Relaxed structures from a DFT study of Pd at the Σ5 (210)[001] symmetric tilt grain boundary in bcc Mo

They can include metastable forms and reference structures, such as a clean host or a free molecule. Learned potentials proposed many of the starting structures, and made any amorphous part.

A periodic cell (Mo145Pd), relaxed in r2SCAN with the first 21 atoms held:
146
Lattice="12.6031 0 0 0 7.0453 0 0 0 26.1918" pbc="T T T"
Mo 9.452 1.679 0
Mo 4.401 1.765 0.131
Mo 6.965 1.769 0.29
Mo 2.405 4.184 1.033
Mo 5.536 4.225 1.046
Mo 8.645 4.182 1.039
Mo 11.814 4.15 1.012
Mo 0.781 6.439 1.406
Mo 10.29 6.401 1.434
Mo 7.126 6.347 1.508
Mo 3.927 6.376 1.476
Mo 11.779 6.347 24.684
Mo 2.375 6.376 24.716
Mo 5.52 6.439 24.786
Mo 8.614 6.401 24.758
Mo 0.765 4.225 25.146
Mo 3.897 4.184 25.158
Mo 7.091 4.15 25.18
Mo 10.26 4.182 25.152
Mo 11.94 1.769 25.902
Mo 1.901 1.765 26.061
Mo 11.821 1.417 2.279
Mo 2.429 1.405 2.371
Mo 5.534 1.384 2.485
Mo 8.664 1.391 2.454
Mo 0.815 3.522 3.029
Mo 10.245 3.523 3.043
Mo 3.977 3.531 3.07
Mo 7.097 3.524 3.088
Mo 8.686 5.649 3.728
Mo 2.381 5.659 3.703
Mo 5.532 5.65 3.747
Mo 11.838 5.662 3.667
Mo 0.803 0.688 4.407
Mo 3.95 0.69 4.448
Mo 10.268 0.684 4.424
Mo 7.108 0.689 4.468
Mo 2.381 2.824 5.142
Mo 11.833 2.823 5.114
Mo 5.531 2.829 5.2
Mo 8.682 2.825 5.176
Mo 0.807 4.926 5.816
Mo 3.957 4.935 5.85
Mo 10.26 4.928 5.826
Mo 7.107 4.934 5.862
Mo 2.379 7.035 6.543
Mo 11.835 7.037 6.517
Mo 5.531 7.037 6.59
Mo 8.685 7.035 6.569
Mo 0.805 2.096 7.241
Mo 10.258 2.096 7.25
Mo 3.955 2.1 7.27
Mo 7.105 2.102 7.283
Mo 2.381 4.195 7.935
Mo 11.837 4.195 7.909
Mo 5.535 4.207 7.989
Mo 8.685 4.203 7.963
Mo 0.802 6.333 8.64
Mo 10.243 6.346 8.64
Mo 3.966 6.347 8.671
Mo 7.104 6.344 8.692
Mo 2.37 1.369 9.39
Mo 5.532 1.369 9.435
Mo 8.683 1.375 9.406
Mo 11.838 1.375 9.364
Mo 0.797 3.497 10.02
Mo 10.279 3.497 10.029
Mo 3.938 3.498 10.053
Mo 7.113 3.514 10.062
Mo 11.807 5.65 10.604
Mo 2.405 5.638 10.651
Mo 8.74 5.625 10.739
Mo 5.51 5.612 10.818
Mo 0.806 0.649 11.601
Mo 3.992 0.624 11.695
Mo 7.079 0.615 11.693
Mo 10.203 0.644 11.652
Mo 11.841 2.739 12.059
Mo 2.354 2.799 12.067
Mo 5.519 2.897 12.079
Mo 8.703 2.873 12.062
Pd 0.707 5.009 12.622
Mo 10.767 5.285 13.01
Mo 3.173 5.392 13.146
Mo 8.246 5.302 13.23
Mo 5.684 5.307 13.359
Mo 0.782 2.797 14.143
Mo 7.075 2.844 14.143
Mo 3.968 2.905 14.13
Mo 10.193 2.885 14.13
Mo 11.812 0.639 14.55
Mo 2.345 0.678 14.596
Mo 5.497 0.717 14.591
Mo 8.658 0.687 14.567
Mo 0.778 5.645 15.31
Mo 3.956 5.673 15.536
Mo 10.168 5.652 15.457
Mo 7.077 5.674 15.579
Mo 11.794 3.542 16.12
Mo 2.356 3.553 16.133
Mo 5.514 3.535 16.186
Mo 8.628 3.524 16.17
Mo 0.769 1.388 16.771
Mo 3.916 1.413 16.813
Mo 7.074 1.404 16.843
Mo 10.231 1.393 16.788
Mo 2.329 6.366 17.505
Mo 8.657 6.362 17.547
Mo 11.817 6.357 17.479
Mo 5.498 6.367 17.566
Mo 0.774 4.236 18.193
Mo 10.226 4.225 18.228
Mo 3.922 4.228 18.261
Mo 7.074 4.223 18.297
Mo 2.347 2.123 18.918
Mo 8.647 2.115 18.946
Mo 11.799 2.118 18.905
Mo 5.497 2.118 18.96
Mo 0.772 0.01 19.603
Mo 10.223 0.01 19.626
Mo 3.921 0.013 19.653
Mo 7.072 0.009 19.682
Mo 2.347 4.952 20.338
Mo 11.802 4.95 20.321
Mo 5.498 4.945 20.382
Mo 8.65 4.945 20.367
Mo 0.769 2.846 20.991
Mo 10.22 2.841 21.018
Mo 3.919 2.841 21.051
Mo 7.07 2.837 21.081
Mo 2.35 0.704 21.742
Mo 11.798 0.701 21.723
Mo 5.497 0.701 21.789
Mo 8.638 0.697 21.769
Mo 0.772 5.661 22.446
Mo 3.921 5.669 22.491
Mo 7.07 5.672 22.528
Mo 10.222 5.662 22.467
Mo 2.327 3.541 23.119
Mo 8.665 3.532 23.148
Mo 11.813 3.533 23.098
Mo 5.489 3.53 23.163
Mo 0.767 1.391 23.707
Mo 10.243 1.399 23.738
Mo 3.869 1.411 23.82
Mo 7.082 1.423 23.916

A periodic cell (Mo145Pd), relaxed in r2SCAN with the first 21 atoms held:
146
Lattice="12.6031 0 0 0 7.0453 0 0 0 26.1918" pbc="T T T"
Mo 9.452 1.679 0
Mo 4.401 1.765 0.131
Mo 6.965 1.769 0.29
Mo 2.405 4.184 1.033
Mo 5.536 4.225 1.046
Mo 8.645 4.182 1.039
Mo 11.814 4.15 1.012
Mo 0.781 6.439 1.406
Mo 10.29 6.401 1.434
Mo 7.126 6.347 1.508
Mo 3.927 6.376 1.476
Mo 11.779 6.347 24.684
Mo 2.375 6.376 24.716
Mo 5.52 6.439 24.786
Mo 8.614 6.401 24.758
Mo 0.765 4.225 25.146
Mo 3.897 4.184 25.158
Mo 7.091 4.15 25.18
Mo 10.26 4.182 25.152
Mo 11.94 1.769 25.902
Mo 1.901 1.765 26.061
Mo 11.818 1.417 2.278
Mo 2.426 1.406 2.372
Mo 5.53 1.384 2.485
Mo 8.661 1.391 2.453
Mo 0.812 3.525 3.031
Mo 10.241 3.523 3.041
Mo 3.974 3.532 3.071
Mo 7.093 3.524 3.089
Mo 8.68 5.65 3.724
Mo 2.376 5.661 3.707
Mo 5.526 5.651 3.748
Mo 11.833 5.663 3.668
Mo 0.8 0.69 4.406
Mo 10.264 0.685 4.425
Mo 3.945 0.692 4.453
Mo 7.102 0.689 4.465
Mo 2.373 2.827 5.149
Mo 11.828 2.824 5.113
Mo 5.521 2.831 5.2
Mo 8.675 2.825 5.169
Mo 0.801 4.93 5.817
Mo 10.254 4.928 5.824
Mo 3.947 4.936 5.851
Mo 7.098 4.937 5.862
Mo 11.828 7.038 6.516
Mo 2.37 7.038 6.552
Mo 5.515 7.039 6.591
Mo 8.675 7.037 6.559
Mo 0.796 2.099 7.24
Mo 10.249 2.097 7.249
Mo 3.941 2.104 7.275
Mo 7.092 2.102 7.279
Mo 8.673 4.198 7.948
Mo 11.822 4.196 7.907
Mo 2.368 4.206 7.951
Mo 5.517 4.208 7.989
Mo 0.807 6.348 8.632
Mo 10.248 6.335 8.646
Mo 3.945 6.345 8.686
Mo 7.082 6.351 8.679
Mo 2.364 1.375 9.395
Mo 5.513 1.372 9.437
Mo 8.675 1.373 9.399
Mo 11.813 1.376 9.365
Mo 0.761 3.499 10.021
Mo 10.245 3.499 10.025
Mo 3.926 3.514 10.057
Mo 7.102 3.502 10.061
Mo 11.839 5.65 10.599
Mo 2.306 5.627 10.729
Mo 8.642 5.641 10.663
Mo 5.531 5.615 10.821
Mo 0.837 0.651 11.645
Mo 10.233 0.651 11.603
Mo 3.96 0.617 11.686
Mo 7.048 0.621 11.703
Mo 11.802 2.745 12.061
Mo 8.684 2.799 12.072
Mo 2.332 2.878 12.056
Mo 5.516 2.902 12.08
Pd 10.347 5.015 12.632
Mo 0.291 5.298 12.993
Mo 2.805 5.305 13.217
Mo 7.877 5.377 13.161
Mo 5.364 5.308 13.363
Mo 3.954 2.845 14.14
Mo 10.244 2.794 14.147
Mo 0.831 2.889 14.124
Mo 7.058 2.9 14.135
Mo 11.816 0.637 14.548
Mo 2.364 0.688 14.555
Mo 5.527 0.715 14.592
Mo 8.68 0.679 14.603
Mo 10.24 5.641 15.32
Mo 0.855 5.651 15.45
Mo 7.068 5.67 15.543
Mo 3.946 5.673 15.575
Mo 8.659 3.549 16.142
Mo 11.823 3.542 16.121
Mo 2.389 3.524 16.161
Mo 5.503 3.534 16.188
Mo 0.779 1.393 16.777
Mo 3.941 1.404 16.836
Mo 7.1 1.41 16.821
Mo 10.24 1.385 16.778
Mo 2.357 6.363 17.536
Mo 8.684 6.362 17.517
Mo 11.798 6.358 17.477
Mo 5.52 6.366 17.566
Mo 0.786 4.224 18.219
Mo 10.239 4.233 18.202
Mo 3.943 4.223 18.286
Mo 7.095 4.226 18.272
Mo 2.361 2.116 18.934
Mo 8.66 2.119 18.929
Mo 11.807 2.117 18.904
Mo 5.515 2.116 18.961
Mo 0.78 0.01 19.614
Mo 10.23 0.007 19.613
Mo 3.939 0.009 19.666
Mo 7.091 0.012 19.67
Mo 11.806 4.951 20.32
Mo 2.357 4.949 20.353
Mo 5.514 4.944 20.382
Mo 8.661 4.946 20.352
Mo 0.776 2.842 21
Mo 10.228 2.843 21.009
Mo 3.932 2.838 21.059
Mo 7.082 2.84 21.075
Mo 2.359 0.7 21.75
Mo 11.802 0.701 21.722
Mo 5.509 0.7 21.79
Mo 8.648 0.7 21.76
Mo 0.777 5.659 22.45
Mo 3.933 5.666 22.498
Mo 7.08 5.674 22.522
Mo 10.228 5.662 22.462
Mo 2.331 3.536 23.125
Mo 8.669 3.535 23.141
Mo 11.815 3.533 23.098
Mo 5.497 3.53 23.163
Mo 0.769 1.39 23.709
Mo 10.244 1.399 23.736
Mo 3.875 1.409 23.823
Mo 7.089 1.423 23.913

A periodic cell (Mo145Pd), relaxed in r2SCAN with the first 21 atoms held:
146
Lattice="12.6031 0 0 0 7.0453 0 0 0 26.1918" pbc="T T T"
Mo 9.452 1.679 0
Mo 4.401 1.765 0.131
Mo 6.965 1.769 0.29
Mo 2.405 4.184 1.033
Mo 5.536 4.225 1.046
Mo 8.645 4.182 1.039
Mo 11.814 4.15 1.012
Mo 0.781 6.439 1.406
Mo 10.29 6.401 1.434
Mo 7.126 6.347 1.508
Mo 3.927 6.376 1.476
Mo 11.779 6.347 24.684
Mo 2.375 6.376 24.716
Mo 5.52 6.439 24.786
Mo 8.614 6.401 24.758
Mo 0.765 4.225 25.146
Mo 3.897 4.184 25.158
Mo 7.091 4.15 25.18
Mo 10.26 4.182 25.152
Mo 11.94 1.769 25.902
Mo 1.901 1.765 26.061
Mo 11.826 1.419 2.275
Mo 2.43 1.41 2.374
Mo 8.666 1.393 2.449
Mo 5.531 1.389 2.485
Mo 0.815 3.53 3.033
Mo 10.245 3.524 3.041
Mo 3.974 3.539 3.075
Mo 7.093 3.526 3.086
Mo 2.38 5.667 3.706
Mo 5.527 5.657 3.743
Mo 8.684 5.654 3.717
Mo 11.839 5.667 3.664
Mo 0.804 0.699 4.412
Mo 10.269 0.688 4.421
Mo 3.947 0.7 4.45
Mo 7.105 0.696 4.464
Mo 11.833 2.83 5.111
Mo 2.377 2.835 5.151
Mo 5.521 2.838 5.195
Mo 8.68 2.833 5.16
Mo 0.805 4.936 5.818
Mo 10.258 4.937 5.821
Mo 3.948 4.949 5.856
Mo 7.101 4.943 5.853
Mo 8.68 0.002 6.545
Mo 11.837 0.001 6.512
Mo 2.373 0.003 6.556
Mo 5.519 0.005 6.582
Mo 0.8 2.109 7.245
Mo 10.256 2.103 7.232
Mo 3.943 2.119 7.274
Mo 7.101 2.111 7.271
Mo 2.372 4.212 7.947
Mo 8.678 4.214 7.929
Mo 11.832 4.21 7.906
Mo 5.525 4.214 7.97
Mo 0.804 6.354 8.648
Mo 10.252 6.354 8.636
Mo 3.947 6.366 8.69
Mo 7.091 6.359 8.673
Mo 2.378 1.381 9.433
Mo 8.67 1.387 9.383
Mo 11.831 1.386 9.366
Mo 5.513 1.385 9.453
Mo 0.771 3.517 10.025
Mo 7.118 3.52 10.043
Mo 10.248 3.515 10.006
Mo 3.942 3.538 10.054
Mo 8.684 5.66 10.642
Mo 11.819 5.659 10.623
Mo 2.307 5.631 10.714
Mo 5.585 5.633 10.734
Mo 0.888 0.669 11.632
Mo 10.247 0.7 11.591
Mo 6.995 0.66 11.652
Mo 11.805 2.841 12.047
Pd 3.94 0.564 12.067
Mo 8.686 2.841 12.051
Mo 2.336 2.938 12.059
Mo 5.545 2.943 12.069
Mo 10.267 5.26 12.797
Mo 0.185 5.337 13.021
Mo 7.746 5.319 13.052
Mo 2.666 5.281 13.285
Mo 5.258 5.291 13.31
Mo 3.941 2.833 14.136
Mo 0.825 2.862 14.117
Mo 7.048 2.856 14.129
Mo 10.234 2.885 14.106
Mo 8.694 0.624 14.53
Mo 11.776 0.622 14.515
Mo 2.331 0.671 14.604
Mo 5.537 0.673 14.619
Mo 10.226 5.622 15.36
Mo 0.82 5.645 15.5
Mo 7.051 5.645 15.521
Mo 3.937 5.666 15.574
Mo 8.643 3.516 16.137
Mo 11.816 3.52 16.122
Mo 2.375 3.518 16.159
Mo 5.49 3.516 16.174
Mo 0.772 1.392 16.797
Mo 3.932 1.397 16.84
Mo 7.085 1.388 16.823
Mo 10.227 1.375 16.76
Mo 2.351 6.352 17.547
Mo 8.659 6.351 17.522
Mo 11.798 6.354 17.504
Mo 5.511 6.349 17.564
Mo 0.775 4.216 18.236
Mo 10.228 4.215 18.208
Mo 3.934 4.212 18.285
Mo 7.084 4.214 18.269
Mo 2.352 2.108 18.936
Mo 8.652 2.111 18.927
Mo 11.797 2.113 18.907
Mo 5.509 2.107 18.956
Mo 0.771 0.004 19.625
Mo 10.22 0.001 19.612
Mo 3.934 0.001 19.669
Mo 7.083 0.003 19.671
Mo 11.798 4.944 20.329
Mo 2.352 4.941 20.357
Mo 5.509 4.934 20.381
Mo 8.652 4.938 20.355
Mo 0.769 2.836 21.006
Mo 10.221 2.835 21.01
Mo 3.927 2.832 21.061
Mo 7.077 2.832 21.073
Mo 11.796 0.696 21.725
Mo 2.356 0.695 21.752
Mo 5.505 0.694 21.787
Mo 8.642 0.695 21.76
Mo 0.772 5.655 22.454
Mo 3.929 5.663 22.5
Mo 7.076 5.671 22.522
Mo 10.222 5.659 22.463
Mo 2.329 3.533 23.128
Mo 8.666 3.532 23.141
Mo 11.812 3.529 23.101
Mo 5.495 3.526 23.163
Mo 0.768 1.387 23.711
Mo 10.241 1.397 23.737
Mo 3.874 1.406 23.825
Mo 7.087 1.423 23.915

A periodic cell (Mo145Pd), relaxed in r2SCAN with the first 21 atoms held:
146
Lattice="12.6031 0 0 0 7.0453 0 0 0 26.1918" pbc="T T T"
Mo 9.452 1.679 0
Mo 4.401 1.765 0.131
Mo 6.965 1.769 0.29
Mo 2.405 4.184 1.033
Mo 5.536 4.225 1.046
Mo 8.645 4.182 1.039
Mo 11.814 4.15 1.012
Mo 0.781 6.439 1.406
Mo 10.29 6.401 1.434
Mo 7.126 6.347 1.508
Mo 3.927 6.376 1.476
Mo 11.779 6.347 24.684
Mo 2.375 6.376 24.716
Mo 5.52 6.439 24.786
Mo 8.614 6.401 24.758
Mo 0.765 4.225 25.146
Mo 3.897 4.184 25.158
Mo 7.091 4.15 25.18
Mo 10.26 4.182 25.152
Mo 11.94 1.769 25.902
Mo 1.901 1.765 26.061
Mo 11.819 1.42 2.277
Mo 2.428 1.407 2.367
Mo 5.533 1.389 2.485
Mo 8.662 1.395 2.455
Mo 0.812 3.526 3.029
Mo 10.241 3.528 3.045
Mo 3.977 3.536 3.068
Mo 7.096 3.531 3.093
Mo 2.38 5.665 3.697
Mo 5.532 5.657 3.743
Mo 8.683 5.656 3.727
Mo 11.835 5.668 3.664
Mo 0.8 0.694 4.403
Mo 3.949 0.699 4.45
Mo 10.265 0.695 4.429
Mo 7.107 0.698 4.466
Mo 2.375 2.834 5.133
Mo 11.828 2.833 5.111
Mo 5.53 2.839 5.196
Mo 8.678 2.834 5.177
Mo 0.801 4.939 5.813
Mo 3.953 4.943 5.843
Mo 10.255 4.937 5.826
Mo 7.106 4.95 5.867
Mo 2.376 0.004 6.53
Mo 11.827 0.004 6.511
Mo 5.529 0.006 6.584
Mo 8.683 0.003 6.571
Mo 0.798 2.106 7.225
Mo 3.947 2.114 7.265
Mo 7.102 2.119 7.281
Mo 10.255 2.11 7.252
Mo 2.375 4.214 7.918
Mo 11.828 4.215 7.905
Mo 5.526 4.215 7.971
Mo 8.681 4.213 7.959
Mo 0.798 6.356 8.63
Mo 3.957 6.358 8.666
Mo 7.102 6.368 8.696
Mo 10.247 6.357 8.654
Mo 2.377 1.389 9.376
Mo 8.671 1.385 9.44
Mo 11.823 1.389 9.365
Mo 5.53 1.383 9.453
Mo 0.792 3.518 10.002
Mo 3.923 3.522 10.041
Mo 10.272 3.519 10.028
Mo 7.1 3.542 10.059
Mo 2.361 5.66 10.634
Mo 11.831 5.665 10.628
Mo 5.465 5.628 10.741
Mo 8.743 5.637 10.716
Mo 0.8 0.704 11.585
Mo 4.045 0.661 11.649
Mo 10.154 0.668 11.635
Mo 2.348 2.85 12.049
Mo 11.833 2.838 12.045
Pd 7.088 0.566 12.071
Mo 5.49 2.945 12.069
Mo 8.7 2.933 12.063
Mo 0.759 5.266 12.794
Mo 10.83 5.31 13.019
Mo 3.268 5.338 13.051
Mo 5.753 5.288 13.323
Mo 8.343 5.282 13.276
Mo 7.083 2.833 14.139
Mo 0.786 2.888 14.103
Mo 3.973 2.86 14.125
Mo 10.196 2.856 14.124
Mo 2.32 0.627 14.524
Mo 11.84 0.618 14.513
Mo 5.478 0.678 14.621
Mo 8.683 0.667 14.613
Mo 0.78 5.623 15.356
Mo 3.961 5.649 15.522
Mo 10.189 5.642 15.499
Mo 7.079 5.666 15.578
Mo 2.365 3.521 16.127
Mo 11.793 3.519 16.122
Mo 5.518 3.517 16.173
Mo 8.633 3.515 16.167
Mo 0.774 1.377 16.753
Mo 3.921 1.393 16.817
Mo 7.075 1.397 16.846
Mo 10.23 1.389 16.805
Mo 2.346 6.355 17.513
Mo 11.808 6.354 17.503
Mo 5.499 6.35 17.564
Mo 8.654 6.35 17.556
Mo 0.777 4.216 18.201
Mo 10.229 4.216 18.243
Mo 3.925 4.217 18.26
Mo 7.075 4.212 18.295
Mo 2.349 2.115 18.916
Mo 8.649 2.107 18.947
Mo 11.801 2.112 18.909
Mo 5.497 2.107 18.954
Mo 0.776 0.003 19.603
Mo 10.225 0.002 19.635
Mo 3.922 0.004 19.654
Mo 7.072 0.001 19.686
Mo 2.35 4.945 20.342
Mo 11.803 4.943 20.329
Mo 5.499 4.936 20.38
Mo 8.651 4.936 20.37
Mo 0.772 2.838 20.993
Mo 10.223 2.834 21.023
Mo 3.92 2.834 21.05
Mo 7.07 2.832 21.084
Mo 2.352 0.699 21.741
Mo 11.8 0.696 21.725
Mo 5.498 0.695 21.787
Mo 8.638 0.692 21.771
Mo 0.774 5.657 22.447
Mo 3.923 5.665 22.492
Mo 7.07 5.669 22.531
Mo 10.223 5.658 22.47
Mo 2.329 3.537 23.12
Mo 11.814 3.53 23.101
Mo 5.49 3.527 23.163
Mo 8.664 3.529 23.15
Mo 0.768 1.388 23.709
Mo 10.242 1.396 23.74
Mo 3.87 1.409 23.821
Mo 7.081 1.422 23.918

A periodic cell (Mo145Pd), relaxed in r2SCAN with the first 21 atoms held:
146
Lattice="12.6031 0 0 0 7.0453 0 0 0 26.1918" pbc="T T T"
Mo 9.452 1.679 0
Mo 4.401 1.765 0.131
Mo 6.965 1.769 0.29
Mo 2.405 4.184 1.033
Mo 5.536 4.225 1.046
Mo 8.645 4.182 1.039
Mo 11.814 4.15 1.012
Mo 0.781 6.439 1.406
Mo 10.29 6.401 1.434
Mo 7.126 6.347 1.508
Mo 3.927 6.376 1.476
Mo 11.779 6.347 24.684
Mo 2.375 6.376 24.716
Mo 5.52 6.439 24.786
Mo 8.614 6.401 24.758
Mo 0.765 4.225 25.146
Mo 3.897 4.184 25.158
Mo 7.091 4.15 25.18
Mo 10.26 4.182 25.152
Mo 11.94 1.769 25.902
Mo 1.901 1.765 26.061
Mo 11.815 1.424 2.284
Mo 2.422 1.408 2.365
Mo 5.532 1.388 2.479
Mo 8.666 1.396 2.456
Mo 0.808 3.529 3.032
Mo 3.973 3.533 3.065
Mo 7.098 3.528 3.087
Mo 10.243 3.535 3.053
Mo 2.374 5.665 3.695
Mo 5.531 5.657 3.733
Mo 8.687 5.659 3.729
Mo 11.832 5.672 3.674
Mo 0.796 0.7 4.412
Mo 3.944 0.694 4.438
Mo 10.266 0.698 4.432
Mo 7.109 0.699 4.465
Mo 2.37 2.834 5.131
Mo 11.826 2.837 5.129
Mo 5.528 2.84 5.177
Mo 8.686 2.835 5.179
Mo 0.795 4.939 5.817
Mo 3.949 4.946 5.836
Mo 10.259 4.945 5.84
Mo 7.11 4.945 5.854
Mo 2.363 0.005 6.529
Mo 11.828 0.006 6.536
Mo 5.53 0.006 6.556
Mo 8.691 0.004 6.575
Mo 0.794 2.112 7.245
Mo 3.945 2.109 7.242
Mo 7.105 2.113 7.273
Mo 10.255 2.12 7.263
Mo 2.369 4.215 7.913
Mo 5.529 4.217 7.94
Mo 11.828 4.214 7.935
Mo 8.681 4.215 7.963
Mo 0.789 6.358 8.647
Mo 3.948 6.36 8.646
Mo 7.113 6.361 8.675
Mo 10.253 6.366 8.677
Mo 2.365 1.39 9.374
Mo 5.53 1.392 9.392
Mo 8.685 1.383 9.448
Mo 11.816 1.385 9.42
Mo 0.815 3.52 10.022
Mo 3.939 3.521 10.014
Mo 7.077 3.525 10.045
Mo 10.252 3.539 10.044
Mo 2.372 5.665 10.626
Mo 5.51 5.662 10.647
Mo 8.625 5.63 10.741
Mo 11.886 5.641 10.7
Mo 0.699 0.678 11.628
Mo 3.954 0.704 11.601
Mo 7.2 0.664 11.654
Mo 2.376 2.841 12.047
Pd 10.237 0.573 12.067
Mo 5.499 2.858 12.055
Mo 11.848 2.936 12.054
Mo 8.642 2.954 12.069
Mo 3.881 5.269 12.808
Mo 1.343 5.327 13.005
Mo 6.387 5.36 13.07
Mo 8.873 5.298 13.329
Mo 11.464 5.284 13.254
Mo 10.229 2.837 14.134
Mo 0.745 2.866 14.118
Mo 3.939 2.892 14.109
Mo 7.121 2.868 14.126
Mo 2.386 0.62 14.515
Mo 5.467 0.639 14.537
Mo 8.621 0.683 14.613
Mo 11.837 0.669 14.599
Mo 3.937 5.626 15.37
Mo 0.739 5.645 15.489
Mo 7.104 5.652 15.533
Mo 10.227 5.67 15.568
Mo 2.344 3.522 16.127
Mo 5.514 3.52 16.143
Mo 8.665 3.523 16.17
Mo 11.784 3.52 16.154
Mo 0.782 1.393 16.794
Mo 3.927 1.379 16.77
Mo 7.067 1.395 16.825
Mo 10.224 1.401 16.829
Mo 2.359 6.355 17.509
Mo 5.494 6.355 17.53
Mo 11.807 6.356 17.54
Mo 8.644 6.355 17.558
Mo 0.781 4.22 18.233
Mo 3.929 4.217 18.222
Mo 7.069 4.219 18.272
Mo 10.223 4.215 18.273
Mo 2.356 2.116 18.915
Mo 5.496 2.115 18.934
Mo 8.64 2.11 18.947
Mo 11.803 2.11 18.929
Mo 0.786 0.006 19.624
Mo 3.93 0.004 19.629
Mo 7.062 0.006 19.672
Mo 10.217 0.002 19.653
Mo 2.357 4.945 20.341
Mo 11.803 4.944 20.344
Mo 5.497 4.94 20.365
Mo 8.642 4.94 20.371
Mo 0.777 2.839 21.005
Mo 3.923 2.836 21.035
Mo 10.217 2.836 21.035
Mo 7.064 2.835 21.074
Mo 2.358 0.699 21.741
Mo 11.799 0.695 21.736
Mo 5.496 0.699 21.776
Mo 8.632 0.694 21.771
Mo 0.777 5.658 22.454
Mo 3.925 5.667 22.483
Mo 7.066 5.673 22.523
Mo 10.22 5.657 22.479
Mo 2.332 3.538 23.12
Mo 8.661 3.53 23.149
Mo 11.814 3.528 23.109
Mo 5.49 3.533 23.154
Mo 0.771 1.389 23.71
Mo 10.239 1.397 23.743
Mo 3.873 1.409 23.819
Mo 7.078 1.424 23.915

A periodic cell (Mo145Pd), relaxed in r2SCAN with the first 21 atoms held:
146
Lattice="12.6031 0 0 0 7.0453 0 0 0 26.1918" pbc="T T T"
Mo 9.452 1.679 0
Mo 4.401 1.765 0.131
Mo 6.965 1.769 0.29
Mo 2.405 4.184 1.033
Mo 5.536 4.225 1.046
Mo 8.645 4.182 1.039
Mo 11.814 4.15 1.012
Mo 0.781 6.439 1.406
Mo 10.29 6.401 1.434
Mo 7.126 6.347 1.508
Mo 3.927 6.376 1.476
Mo 11.779 6.347 24.684
Mo 2.375 6.376 24.716
Mo 5.52 6.439 24.786
Mo 8.614 6.401 24.758
Mo 0.765 4.225 25.146
Mo 3.897 4.184 25.158
Mo 7.091 4.15 25.18
Mo 10.26 4.182 25.152
Mo 11.94 1.769 25.902
Mo 1.901 1.765 26.061
Mo 11.821 1.417 2.274
Mo 2.431 1.407 2.371
Mo 5.533 1.386 2.486
Mo 8.663 1.392 2.454
Mo 0.816 3.524 3.027
Mo 10.243 3.524 3.041
Mo 3.979 3.534 3.073
Mo 7.096 3.527 3.092
Mo 2.385 5.662 3.7
Mo 5.534 5.654 3.75
Mo 8.685 5.652 3.724
Mo 11.839 5.663 3.664
Mo 0.808 0.691 4.404
Mo 10.269 0.687 4.423
Mo 3.954 0.693 4.452
Mo 7.107 0.691 4.47
Mo 2.384 2.829 5.14
Mo 11.835 2.826 5.108
Mo 5.531 2.832 5.203
Mo 8.681 2.828 5.171
Mo 0.808 4.932 5.812
Mo 10.26 4.931 5.821
Mo 3.958 4.939 5.856
Mo 7.107 4.939 5.869
Mo 2.383 7.042 6.538
Mo 11.836 7.042 6.506
Mo 5.532 0.001 6.606
Mo 8.685 7.04 6.559
Mo 0.807 2.103 7.233
Mo 10.26 2.102 7.245
Mo 3.959 2.103 7.273
Mo 7.103 2.102 7.283
Mo 2.375 4.212 7.92
Mo 8.694 4.213 7.942
Mo 11.837 4.207 7.895
Mo 5.534 4.203 8.002
Mo 10.256 6.349 8.641
Mo 0.807 6.351 8.629
Mo 3.97 6.357 8.694
Mo 7.1 6.356 8.706
Mo 2.387 1.386 9.381
Mo 8.678 1.381 9.396
Mo 11.833 1.389 9.352
Mo 5.535 1.355 9.494
Mo 0.786 3.511 10.01
Mo 3.914 3.522 10.018
Mo 7.144 3.521 10.024
Mo 10.275 3.508 10.024
Mo 11.831 5.653 10.605
Mo 2.36 5.62 10.658
Mo 8.72 5.614 10.705
Mo 5.536 5.566 10.858
Mo 0.845 0.695 11.599
Mo 10.212 0.677 11.617
Mo 4.011 0.488 11.74
Mo 7.051 0.472 11.765
Mo 2.363 2.845 12.049
Pd 5.524 2.763 11.987
Mo 11.831 2.82 12.048
Mo 8.683 2.839 12.053
Mo 0.588 5.283 12.825
Mo 10.619 5.279 12.925
Mo 8.121 5.303 13.21
Mo 3.061 5.365 13.15
Mo 5.567 5.147 13.463
Mo 0.814 2.9 14.104
Mo 10.187 2.877 14.118
Mo 3.948 2.831 14.151
Mo 7.072 2.81 14.152
Mo 11.814 0.613 14.501
Mo 2.322 0.681 14.544
Mo 5.488 0.727 14.595
Mo 8.671 0.692 14.57
Mo 0.795 5.641 15.392
Mo 10.172 5.647 15.448
Mo 3.948 5.667 15.557
Mo 7.056 5.671 15.561
Mo 2.368 3.525 16.136
Mo 11.793 3.531 16.115
Mo 5.502 3.506 16.182
Mo 8.621 3.518 16.156
Mo 0.761 1.393 16.763
Mo 3.921 1.395 16.825
Mo 7.071 1.393 16.837
Mo 10.225 1.392 16.788
Mo 2.334 6.362 17.521
Mo 8.654 6.356 17.54
Mo 11.796 6.36 17.495
Mo 5.497 6.355 17.564
Mo 0.767 4.223 18.209
Mo 10.224 4.221 18.228
Mo 3.923 4.219 18.268
Mo 7.071 4.216 18.284
Mo 2.342 2.118 18.921
Mo 8.646 2.112 18.939
Mo 11.794 2.119 18.904
Mo 5.496 2.106 18.962
Mo 0.767 0.008 19.606
Mo 10.218 0.005 19.624
Mo 3.919 0.006 19.662
Mo 7.072 0.004 19.683
Mo 2.343 4.948 20.348
Mo 11.796 4.946 20.322
Mo 5.498 4.939 20.38
Mo 8.648 4.941 20.366
Mo 0.767 2.84 20.995
Mo 10.219 2.837 21.016
Mo 3.917 2.837 21.054
Mo 7.069 2.836 21.081
Mo 2.349 0.7 21.745
Mo 11.796 0.7 21.722
Mo 5.496 0.696 21.788
Mo 8.637 0.696 21.767
Mo 0.77 5.659 22.447
Mo 3.921 5.665 22.495
Mo 7.069 5.671 22.53
Mo 10.219 5.661 22.466
Mo 2.326 3.538 23.122
Mo 8.663 3.531 23.147
Mo 11.811 3.534 23.099
Mo 5.489 3.527 23.163
Mo 0.766 1.39 23.709
Mo 10.239 1.399 23.739
Mo 3.868 1.408 23.821
Mo 7.08 1.423 23.917
